Relaxed structures from a DFT study of an N vacancy near the interface of SiO2 on the polar faces of GaN

They can include metastable forms and reference structures, such as a clean host or a free molecule. Learned potentials proposed many of the starting structures, and made any amorphous part.

A periodic cell (Ga79H6N74O73Si33, charge +1), relaxed in r2SCAN:
265
Lattice="11.4786 0 0 -0.4415 11.4701 0 0.483 -0.349 25.1699" pbc="T T T"
N 2.302 8.856 0.435
N 8.458 7.208 0.51
N 4.591 11.121 0.604
N 9.38 4.189 0.706
N 3.222 5.742 0.72
N 0.117 6.49 0.715
N 5.409 8.017 0.689
N 1.887 0.47 0.846
N 1.009 3.476 0.848
N 6.246 4.888 0.751
N 10.708 9.57 0.825
N 7.719 10.361 0.847
N 10.312 1.194 0.907
N 7.193 1.933 0.902
N 4.109 2.731 0.97
Ga 10.252 7.743 1.243
Ga 4.07 9.355 1.21
Ga 3.716 0.89 1.343
Ga 8.012 5.439 1.257
Ga 1.88 7.072 1.257
Ga 7.196 8.555 1.317
Ga 1.028 10.097 1.309
Ga 6.755 0.119 1.379
Ga 8.975 2.435 1.429
Ga 2.761 4.004 1.433
Ga 11.123 4.748 1.351
Ga 4.996 6.21 1.37
Ga 0.562 1.71 1.494
Ga 5.877 3.194 1.526
Ga 9.453 10.896 1.489
N 1.898 7.052 3.249
N 10.249 7.782 3.244
N 4.089 9.322 3.22
N 6.748 0.125 3.346
N 3.675 0.897 3.332
N 11.147 4.729 3.318
N 8.057 5.501 3.262
N 4.986 6.259 3.321
N 7.186 8.541 3.28
N 1.019 10.076 3.278
N 0.58 1.683 3.42
N 8.947 2.441 3.391
N 5.865 3.199 3.448
N 2.764 3.983 3.371
N 9.414 10.85 3.418
Ga 9.378 4.242 3.937
Ga 3.212 5.775 3.943
Ga 0.121 6.529 3.892
Ga 8.506 7.27 3.915
Ga 5.408 8.056 3.916
Ga 2.345 8.823 3.923
Ga 10.742 9.548 3.938
Ga 1.909 0.381 3.958
Ga 10.286 1.173 4.017
Ga 7.185 1.902 4.005
Ga 4.077 2.683 3.999
Ga 0.998 3.477 3.99
Ga 6.315 5.003 3.972
Ga 7.632 10.321 3.963
Ga 4.539 11.084 3.953
N 1.89 0.383 5.918
N 7.167 1.914 5.948
N 0.996 3.463 5.927
N 9.378 4.239 5.912
N 3.233 5.762 5.899
N 0.128 6.524 5.873
N 8.507 7.28 5.906
N 5.421 8.048 5.897
N 2.346 8.831 5.892
N 10.744 9.559 5.898
N 7.63 10.32 5.927
N 4.54 11.09 5.924
N 10.28 1.165 5.971
N 4.076 2.697 5.959
N 6.318 5.005 5.955
Ga 8.931 2.444 6.528
Ga 11.158 4.736 6.519
Ga 8.079 5.509 6.52
Ga 1.909 7.042 6.496
Ga 10.28 7.796 6.526
Ga 9.41 10.819 6.539
Ga 6.748 0.123 6.564
Ga 3.646 0.891 6.552
Ga 0.591 1.672 6.56
Ga 5.854 3.21 6.553
Ga 2.746 3.995 6.555
Ga 4.981 6.277 6.569
Ga 7.177 8.548 6.561
Ga 4.106 9.312 6.569
Ga 1.012 10.083 6.571
N 1.928 7.046 8.429
N 6.758 0.127 8.526
N 3.634 0.895 8.508
N 0.595 1.668 8.52
N 8.897 2.482 8.459
N 5.838 3.227 8.509
N 2.701 4.009 8.502
N 11.118 4.723 8.466
N 4.996 6.266 8.544
N 10.25 7.789 8.484
N 7.194 8.521 8.532
N 4.123 9.307 8.548
N 9.423 10.813 8.492
N 1.004 10.085 8.554
Ga 10.258 1.181 9.012
Ga 0.159 6.524 8.996
Ga 7.154 1.935 9.139
Ga 4.019 2.714 9.074
Ga 9.34 4.256 9.1
Ga 2.328 8.796 9.149
Ga 4.535 11.124 9.131
Ga 1.893 0.392 9.233
Ga 0.955 3.453 9.193
Ga 3.188 5.769 9.188
Ga 8.513 7.264 9.19
Ga 5.45 8.029 9.222
Ga 10.735 9.547 9.213
Ga 7.671 10.33 9.167
Ga 6.144 4.943 9.313
N 10.213 1.185 10.885
N 0.216 6.522 10.857
N 3.973 2.756 10.956
N 9.325 4.22 11.032
N 7.109 1.951 11.082
N 3.214 5.762 11.108
N 2.361 8.795 11.097
N 7.729 10.358 11.109
N 4.52 11.148 11.113
N 0.877 3.429 11.212
N 8.492 7.253 11.154
N 5.47 8.049 11.234
N 1.911 0.405 11.285
N 6.196 4.946 11.272
N 10.774 9.482 11.252
Ga 4.111 9.342 11.502
Ga 11.088 4.847 11.592
Ga 6.788 0.15 11.701
Ga 0.412 1.567 11.72
Ga 8.906 2.416 11.653
Ga 10.341 7.589 11.672
Ga 9.523 10.908 11.682
Ga 3.729 1.04 11.751
Ga 5.702 3.092 11.76
Ga 2.699 3.995 11.804
Ga 8.002 5.448 11.779
Ga 1.878 6.999 11.795
Ga 7.255 8.617 11.887
Ga 1.083 10.033 11.928
Ga 4.888 6.277 11.982
O 10.596 6.048 13.032
O 10.963 0.348 13.173
O 4.875 2.036 13.214
H 2.715 3.93 13.326
H 1.655 6.922 13.301
O 6.64 -0.179 13.437
O 8.939 2.008 13.418
O 8.167 5.292 13.559
O 7.417 8.93 13.675
O 1.471 9.779 13.667
O 4.812 6.367 13.796
Si 9.822 0.944 14.248
Si 9.59 5.579 14.243
Si 7.079 10.35 14.402
O 8.505 11.124 14.718
Si 4.961 2.424 14.824
O 6.059 3.638 14.863
O 10.147 4.25 14.942
O 3.17 8.079 14.881
Si 2.394 9.499 14.947
O 3.559 10.643 14.954
Si 3.934 6.674 15.127
O 3.51 2.912 15.336
O 2.822 5.486 15.316
O 9.619 6.833 15.262
O 10.579 1.689 15.461
O 5.445 1.196 15.743
O 0.983 3.507 15.672
O 6.113 10.236 15.709
Si 10.896 3.214 15.931
Si 2.493 4.025 15.935
O 7.373 5.847 16.019
Si 4.747 11.076 15.981
Si 6.778 4.32 16.156
O 1.549 9.562 16.308
Si 8.52 6.952 16.434
O 4.787 6.797 16.536
O 8.195 8.531 16.646
O 7.906 3.301 16.691
O 10.511 9.873 16.851
O 5.619 4.449 17.287
O 10.351 3.367 17.463
O 2.621 4.114 17.518
Si 0.502 9.59 17.513
Si 9.032 9.654 17.486
O 4.237 10.799 17.487
O 8.121 10.979 17.669
Si 5.271 5.94 17.853
O 9.121 6.474 17.858
Si 8.82 3.209 18.04
O 0.526 8.162 18.3
O 0.919 10.791 18.536
O 6.607 6.436 18.675
O 8.58 1.824 18.814
Si 2.749 4.867 18.925
O 4.064 5.823 18.914
Si 4.884 -0.179 19.019
Si 8.017 0.32 18.982
O 9.382 9.197 19.008
O 6.427 0.277 19.132
O 8.354 4.367 19.082
Si 8.14 5.977 19.055
O 1.459 5.8 19.21
O 3.995 1.156 19.276
Si 0.995 7.301 19.595
O 2.915 3.658 19.961
O 4.038 10.046 20.003
Si 1.202 -0.138 20.065
O 2.273 8.05 20.241
O 1.648 1.403 20.282
Si 3.13 2.097 20.286
O 8.155 11.085 20.33
Si 9.435 10.106 20.358
O 8.604 6.625 20.451
O 10.703 11.096 20.49
O 11.236 7.143 20.653
Si 2.88 9.379 20.937
O 1.695 10.473 21.061
Si 9.772 7.369 21.293
O 9.472 8.953 21.478
O 3.963 2.189 21.668
O 5.354 0.036 22.326
O 3.255 8.933 22.465
Si 4.837 1.474 22.801
O 9.666 6.751 22.818
O 5.736 8.957 23.41
O 4.922 4.465 23.511
O 11.067 4.584 23.546
O 1.127 7.647 23.505
O 6.053 2.232 23.577
O 9.772 2.224 23.626
O 8.368 4.42 23.642
O 2.328 5.036 23.566
O 1.123 1.192 23.732
O 6.975 6.557 23.654
O 7.791 -0.247 23.809
O 4.277 6.908 23.801
O 8.321 8.63 23.836
Si 2.295 8.702 23.768
O 9.917 10.646 23.829
Ga 5.605 10.699 23.77
Ga 0.764 5.899 23.915
Si 8.531 7.044 23.933
O 1.642 10.198 23.875
O 3.705 1.03 23.951
Si 9.794 3.765 24.046
Ga 6.607 3.999 23.96
Ga 10.858 0.89 24.094
Si 3.778 5.379 24.088
Si 5.737 7.555 24.083
Si 8.448 10.166 24.241
Si 2.315 0.279 24.252
H 7.643 1.554 25.045
H 1.504 3.073 24.994
H 11.135 9.344 24.978
H 4.675 2.406 25.124

A periodic cell (Ga79H6N74O73Si33, charge +3), relaxed in HSE06:
265
Lattice="11.4786 0 0 -0.4415 11.4701 0 0.483 -0.349 25.1699" pbc="T T T"
N 2.311 8.856 0.442
N 8.464 7.205 0.519
N 4.6 11.12 0.606
N 9.39 4.189 0.73
N 3.226 5.743 0.716
N 0.131 6.49 0.713
N 5.414 8.021 0.683
N 1.023 3.473 0.849
N 6.251 4.89 0.77
N 10.718 9.572 0.824
N 1.898 0.467 0.854
N 10.325 1.189 0.909
N 7.2 1.929 0.898
N 7.728 10.362 0.86
N 4.111 2.727 0.967
Ga 8.017 5.438 1.236
Ga 1.889 7.076 1.242
Ga 10.268 7.745 1.213
Ga 4.077 9.358 1.195
Ga 3.725 0.886 1.329
Ga 11.144 4.749 1.328
Ga 4.994 6.22 1.344
Ga 7.197 8.561 1.287
Ga 1.038 10.097 1.294
Ga 6.76 0.116 1.365
Ga 8.983 2.421 1.405
Ga 2.773 4.006 1.421
Ga 0.573 1.708 1.481
Ga 5.879 3.181 1.5
Ga 9.464 10.894 1.479
N 10.271 7.788 3.229
N 4.097 9.323 3.221
N 6.753 0.129 3.347
N 3.683 0.895 3.333
N 11.174 4.73 3.311
N 8.066 5.501 3.316
N 4.976 6.273 3.306
N 1.904 7.055 3.25
N 7.183 8.553 3.266
N 1.03 10.076 3.276
N 0.59 1.683 3.418
N 8.955 2.423 3.383
N 5.866 3.184 3.433
N 2.779 3.985 3.371
N 9.424 10.845 3.42
Ga 8.524 7.318 3.844
Ga 1.918 0.38 3.939
Ga 9.422 4.207 3.868
Ga 6.269 4.989 3.893
Ga 3.211 5.78 3.93
Ga 0.132 6.532 3.869
Ga 5.412 8.062 3.898
Ga 2.355 8.825 3.909
Ga 10.759 9.552 3.92
Ga 7.638 10.33 3.944
Ga 4.546 11.083 3.938
Ga 10.302 1.164 3.999
Ga 7.191 1.9 3.986
Ga 4.081 2.675 3.982
Ga 1.018 3.472 3.973
N 1.899 0.384 5.912
N 7.175 1.924 5.947
N 1.01 3.463 5.924
N 9.407 4.221 5.896
N 6.292 5 5.918
N 3.237 5.767 5.902
N 0.13 6.526 5.874
N 8.52 7.315 5.882
N 5.432 8.047 5.9
N 2.357 8.831 5.892
N 10.757 9.559 5.895
N 7.637 10.327 5.926
N 4.55 11.089 5.923
N 10.294 1.161 5.97
N 4.087 2.696 5.957
Ga 8.076 5.512 6.044
Ga 6.751 0.132 6.545
Ga 3.654 0.888 6.53
Ga 0.606 1.671 6.542
Ga 8.942 2.43 6.498
Ga 5.859 3.211 6.534
Ga 2.762 3.995 6.534
Ga 11.18 4.739 6.489
Ga 1.912 7.048 6.482
Ga 10.294 7.801 6.502
Ga 7.178 8.562 6.539
Ga 9.421 10.814 6.514
Ga 4.983 6.283 6.553
Ga 4.114 9.315 6.558
Ga 1.026 10.087 6.551
N 8.91 2.434 8.445
N 1.911 7.058 8.425
N 6.753 0.158 8.519
N 3.64 0.884 8.496
N 0.611 1.669 8.518
N 5.85 3.239 8.508
N 2.736 4.014 8.496
N 11.164 4.721 8.453
N 5.001 6.275 8.547
N 10.266 7.798 8.48
N 7.182 8.556 8.529
N 4.137 9.305 8.549
N 1.028 10.095 8.546
N 9.433 10.783 8.486
Ga 10.296 1.116 9.003
Ga 0.16 6.529 9.019
Ga 4.016 2.676 9.065
Ga 2.343 8.805 9.146
Ga 4.539 11.123 9.129
Ga 1.911 0.392 9.236
Ga 7.151 1.949 9.158
Ga 1.031 3.436 9.199
Ga 9.659 3.942 9.228
Ga 3.151 5.795 9.177
Ga 5.447 8.035 9.244
Ga 10.793 9.578 9.224
Ga 7.655 10.403 9.165
Ga 8.61 7.681 9.347
Ga 5.831 4.862 9.453
N 10.22 1.195 10.876
N 3.995 2.763 10.949
N 0.217 6.528 10.874
N 9.348 4.218 11.043
N 7.113 1.962 11.095
N 3.23 5.772 11.096
N 2.369 8.806 11.092
N 7.737 10.366 11.106
N 4.525 11.158 11.108
N 0.883 3.433 11.214
N 8.508 7.29 11.186
N 5.472 8.059 11.248
N 1.921 0.415 11.282
N 6.177 4.944 11.317
N 10.782 9.487 11.258
Ga 4.111 9.359 11.509
Ga 6.786 0.153 11.71
Ga 0.419 1.564 11.733
Ga 8.902 2.393 11.69
Ga 11.127 4.867 11.651
Ga 10.379 7.597 11.749
Ga 9.53 10.916 11.698
Ga 3.735 1.048 11.763
Ga 5.703 3.071 11.829
Ga 2.718 4.002 11.801
Ga 8.002 5.46 11.755
Ga 1.897 7.016 11.794
Ga 7.229 8.651 11.937
Ga 1.098 10.045 11.943
Ga 4.872 6.306 12.037
O 10.593 6.069 13.054
O 10.962 0.368 13.161
O 4.85 2.034 13.226
H 2.743 3.947 13.326
H 1.658 6.915 13.301
O 6.645 -0.184 13.434
O 8.944 2.009 13.435
O 8.18 5.296 13.518
O 7.419 8.948 13.701
O 1.479 9.775 13.668
O 4.795 6.402 13.828
Si 9.832 0.949 14.267
Si 9.573 5.581 14.265
Si 7.077 10.37 14.428
O 8.512 11.131 14.707
Si 4.93 2.425 14.852
O 6.039 3.626 14.874
O 10.137 4.245 14.927
O 3.123 8.066 14.908
Si 2.376 9.498 14.975
O 3.559 10.619 14.967
Si 3.908 6.679 15.167
O 3.475 2.914 15.327
O 2.812 5.477 15.312
O 9.588 6.834 15.27
O 10.596 1.697 15.459
O 5.409 1.19 15.746
O 0.964 3.531 15.681
O 6.108 10.26 15.72
Si 10.884 3.224 15.946
Si 2.475 4.03 15.955
O 7.363 5.829 16.002
Si 4.728 11.073 16.005
Si 6.757 4.312 16.176
O 1.514 9.587 16.311
Si 8.493 6.938 16.455
O 4.762 6.794 16.564
O 7.882 3.294 16.707
O 8.175 8.513 16.673
O 10.486 9.847 16.856
O 5.594 4.45 17.29
O 10.322 3.369 17.462
O 2.615 4.12 17.529
Si 0.475 9.586 17.527
Si 9.017 9.635 17.512
O 4.226 10.8 17.504
O 8.109 10.959 17.686
Si 5.251 5.932 17.879
O 9.097 6.441 17.862
Si 8.798 3.197 18.054
O 0.531 8.155 18.3
O 0.875 10.789 18.547
O 6.596 6.419 18.682
O 8.571 1.807 18.814
Si 2.734 4.858 18.946
O 4.052 5.808 18.939
Si 4.879 -0.186 19.041
Si 8.008 0.307 18.995
O 9.384 9.192 19.028
O 6.42 0.264 19.144
O 8.333 4.348 19.1
Si 8.123 5.955 19.07
O 1.445 5.791 19.22
O 3.992 1.145 19.304
Si 0.987 7.294 19.598
O 2.893 3.641 19.968
O 4.034 10.033 20.011
Si 1.185 -0.149 20.079
O 2.266 8.033 20.248
O 1.641 1.387 20.301
Si 3.117 2.086 20.301
O 8.15 11.081 20.341
Si 9.426 10.101 20.377
O 8.596 6.611 20.456
O 10.694 11.085 20.527
O 11.225 7.148 20.653
Si 2.871 9.364 20.932
O 1.686 10.453 21.056
Si 9.761 7.365 21.288
O 9.446 8.942 21.49
O 3.946 2.196 21.686
O 5.375 0.062 22.323
O 3.252 8.933 22.465
Si 4.837 1.485 22.801
O 9.661 6.749 22.817
O 5.741 8.96 23.407
O 4.943 4.496 23.508
O 1.134 7.647 23.525
O 6.04 2.25 23.592
O 11.076 4.583 23.575
O 2.341 5.032 23.566
O 9.773 2.226 23.662
O 8.38 4.437 23.686
O 6.974 6.555 23.659
Ga 5.617 10.701 23.746
O 7.799 -0.249 23.835
O 1.134 1.191 23.756
O 4.273 6.922 23.812
Si 2.302 8.7 23.766
Ga 6.615 4.007 23.946
Ga 0.782 5.897 23.898
Si 8.531 7.033 23.929
O 8.315 8.621 23.87
O 1.65 10.193 23.893
O 9.922 10.639 23.852
O 3.722 1.014 23.96
Ga 10.867 0.883 24.081
Si 9.804 3.768 24.061
Si 3.787 5.39 24.079
Si 5.741 7.559 24.073
Si 2.328 0.273 24.255
Si 8.454 10.16 24.251
H 7.652 1.543 25.043
H 1.52 3.064 24.997
H 11.144 9.355 24.98
H 4.676 2.396 25.121

A periodic cell (Ga79H6N74O73Si33, charge +2, net moment 1 μB), relaxed in HSE06:
265
Lattice="11.4786 0 0 -0.4415 11.4701 0 0.483 -0.349 25.1699" pbc="T T T"
N 2.311 8.858 0.445
N 8.464 7.211 0.516
N 4.599 11.123 0.612
N 9.389 4.192 0.72
N 3.228 5.743 0.722
N 0.129 6.491 0.72
N 5.415 8.02 0.692
N 6.251 4.89 0.762
N 10.717 9.573 0.829
N 1.897 0.469 0.856
N 10.321 1.194 0.913
N 7.2 1.933 0.906
N 1.02 3.475 0.854
N 7.726 10.362 0.861
N 4.114 2.729 0.972
Ga 8.017 5.441 1.245
Ga 10.265 7.746 1.23
Ga 4.077 9.359 1.207
Ga 3.724 0.889 1.343
Ga 11.138 4.75 1.343
Ga 1.889 7.075 1.253
Ga 7.2 8.558 1.305
Ga 1.037 10.098 1.305
Ga 6.761 0.119 1.377
Ga 8.982 2.431 1.42
Ga 2.771 4.006 1.429
Ga 4.998 6.216 1.359
Ga 0.571 1.71 1.49
Ga 5.881 3.189 1.515
Ga 9.462 10.897 1.486
N 10.264 7.787 3.238
N 4.096 9.325 3.224
N 3.682 0.897 3.337
N 11.163 4.731 3.317
N 8.065 5.503 3.279
N 4.984 6.268 3.315
N 1.904 7.055 3.252
N 7.188 8.548 3.276
N 1.028 10.077 3.28
N 6.754 0.128 3.351
N 0.588 1.684 3.421
N 8.954 2.434 3.39
N 5.869 3.193 3.442
N 2.775 3.986 3.373
N 9.422 10.849 3.421
Ga 9.401 4.228 3.899
Ga 6.297 4.998 3.927
Ga 3.215 5.779 3.938
Ga 0.13 6.533 3.88
Ga 8.518 7.293 3.876
Ga 5.413 8.061 3.907
Ga 2.353 8.825 3.918
Ga 10.753 9.552 3.93
Ga 4.545 11.085 3.948
Ga 1.916 0.382 3.95
Ga 10.297 1.17 4.008
Ga 7.191 1.902 3.996
Ga 4.082 2.682 3.992
Ga 1.011 3.476 3.982
Ga 7.638 10.326 3.954
N 1.897 0.385 5.916
N 7.174 1.921 5.947
N 1.005 3.464 5.926
N 9.397 4.229 5.901
N 6.304 5.003 5.932
N 3.237 5.766 5.901
N 0.131 6.527 5.873
N 8.517 7.302 5.891
N 5.429 8.049 5.899
N 2.354 8.832 5.893
N 10.753 9.56 5.897
N 7.637 10.325 5.927
N 4.548 11.091 5.925
N 10.29 1.164 5.97
N 4.084 2.698 5.958
Ga 8.078 5.512 6.271
Ga 3.652 0.891 6.541
Ga 8.939 2.436 6.512
Ga 5.858 3.209 6.543
Ga 2.756 3.996 6.545
Ga 11.174 4.74 6.503
Ga 1.913 7.046 6.489
Ga 10.292 7.801 6.514
Ga 9.419 10.818 6.527
Ga 6.752 0.128 6.554
Ga 0.601 1.673 6.552
Ga 4.982 6.282 6.56
Ga 7.179 8.559 6.55
Ga 4.112 9.315 6.564
Ga 1.022 10.086 6.561
N 1.922 7.052 8.426
N 6.759 0.143 8.521
N 3.639 0.891 8.501
N 0.606 1.67 8.518
N 8.906 2.458 8.45
N 5.844 3.232 8.506
N 2.718 4.012 8.498
N 11.145 4.724 8.457
N 4.998 6.272 8.542
N 10.264 7.797 8.48
N 7.19 8.543 8.528
N 4.132 9.307 8.548
N 1.017 10.091 8.548
N 9.431 10.801 8.488
Ga 10.28 1.153 9.006
Ga 0.162 6.527 9.006
Ga 7.155 1.942 9.145
Ga 4.019 2.698 9.068
Ga 2.336 8.802 9.144
Ga 4.54 11.126 9.126
Ga 1.904 0.392 9.232
Ga 0.992 3.445 9.196
Ga 9.492 4.111 9.161
Ga 3.173 5.781 9.181
Ga 5.451 8.033 9.229
Ga 10.764 9.564 9.219
Ga 7.668 10.367 9.165
Ga 8.561 7.461 9.267
Ga 5.999 4.906 9.381
N 10.22 1.189 10.877
N 3.985 2.759 10.949
N 0.215 6.525 10.864
N 9.342 4.217 11.043
N 7.113 1.959 11.083
N 3.223 5.769 11.1
N 2.367 8.803 11.089
N 7.736 10.366 11.105
N 4.524 11.154 11.105
N 0.88 3.431 11.21
N 8.503 7.276 11.173
N 5.473 8.055 11.235
N 1.919 0.41 11.28
N 6.187 4.946 11.295
N 10.781 9.485 11.253
Ga 4.114 9.351 11.492
Ga 11.11 4.857 11.623
Ga 6.789 0.154 11.7
Ga 3.733 1.045 11.749
Ga 0.418 1.566 11.721
Ga 8.907 2.403 11.666
Ga 10.362 7.595 11.711
Ga 9.53 10.913 11.685
Ga 5.702 3.082 11.79
Ga 2.709 3.998 11.797
Ga 8.006 5.455 11.764
Ga 1.889 7.01 11.788
Ga 7.244 8.639 11.907
Ga 1.093 10.04 11.934
Ga 4.88 6.293 12.008
O 10.594 6.061 13.043
O 10.963 0.361 13.161
O 4.861 2.042 13.217
H 2.727 3.937 13.323
H 1.653 6.926 13.296
O 6.643 -0.173 13.43
O 8.947 2.01 13.419
O 8.178 5.296 13.535
O 7.412 8.949 13.681
O 1.484 9.774 13.664
O 4.79 6.397 13.809
Si 9.829 0.948 14.251
Si 9.583 5.581 14.254
Si 7.076 10.369 14.407
O 8.508 11.132 14.703
Si 4.94 2.423 14.836
O 6.045 3.628 14.878
O 10.145 4.251 14.937
O 3.129 8.063 14.915
Si 2.379 9.494 14.966
O 3.559 10.618 14.969
Si 3.913 6.672 15.149
O 3.487 2.91 15.328
O 2.814 5.473 15.309
O 9.597 6.83 15.269
O 10.588 1.694 15.453
O 5.415 1.19 15.739
O 0.971 3.515 15.682
O 6.113 10.255 15.708
Si 10.887 3.217 15.938
Si 2.481 4.024 15.945
O 7.365 5.829 16.015
Si 4.737 11.072 15.994
Si 6.765 4.309 16.174
O 1.516 9.582 16.307
Si 8.502 6.936 16.45
O 4.77 6.781 16.551
O 7.892 3.292 16.706
O 8.18 8.511 16.671
O 10.489 9.851 16.857
O 5.607 4.442 17.297
O 10.333 3.358 17.461
O 2.619 4.119 17.521
Si 0.479 9.585 17.521
Si 9.018 9.636 17.506
O 4.241 10.799 17.499
O 8.107 10.959 17.686
Si 5.259 5.928 17.869
O 9.105 6.446 17.862
Si 8.808 3.196 18.05
O 0.531 8.157 18.3
O 0.883 10.789 18.541
O 6.599 6.418 18.682
O 8.574 1.808 18.815
Si 2.74 4.858 18.935
O 4.057 5.808 18.93
Si 4.883 -0.187 19.034
Si 8.011 0.308 18.995
O 9.383 9.192 19.023
O 8.345 4.349 19.096
Si 8.129 5.956 19.065
O 6.423 0.265 19.151
O 1.451 5.792 19.215
O 3.994 1.144 19.294
Si 0.99 7.293 19.596
O 2.898 3.641 19.96
O 4.033 10.034 20.009
Si 1.19 -0.15 20.072
O 2.269 8.033 20.244
O 1.647 1.386 20.295
Si 3.124 2.086 20.294
O 8.154 11.081 20.341
Si 9.431 10.101 20.371
O 8.599 6.612 20.453
O 10.697 11.088 20.514
O 11.228 7.142 20.65
Si 2.873 9.363 20.933
O 1.686 10.45 21.052
Si 9.764 7.363 21.288
O 9.458 8.943 21.484
O 3.954 2.192 21.676
O 5.367 0.056 22.336
O 3.251 8.928 22.463
Si 4.836 1.485 22.805
O 9.658 6.753 22.817
O 5.736 8.963 23.42
O 4.941 4.498 23.507
O 1.137 7.648 23.527
O 9.781 2.232 23.647
O 6.04 2.251 23.588
O 11.072 4.593 23.566
O 2.341 5.037 23.572
O 8.377 4.431 23.672
O 6.976 6.562 23.662
O 7.797 -0.245 23.837
O 1.131 1.188 23.756
O 4.275 6.924 23.817
Si 2.306 8.7 23.772
Ga 5.613 10.704 23.766
Ga 0.781 5.899 23.912
Si 8.532 7.043 23.933
O 8.317 8.63 23.859
O 1.661 10.197 23.89
O 9.919 10.645 23.853
O 3.714 1.029 23.959
Ga 6.613 4.009 23.955
Ga 10.864 0.889 24.092
Si 9.803 3.771 24.057
Si 3.788 5.391 24.087
Si 5.741 7.561 24.085
Si 2.327 0.277 24.261
Si 8.452 10.165 24.256
H 1.516 3.068 25.001
H 11.143 9.353 24.984
H 7.651 1.548 25.051
H 4.679 2.396 25.127
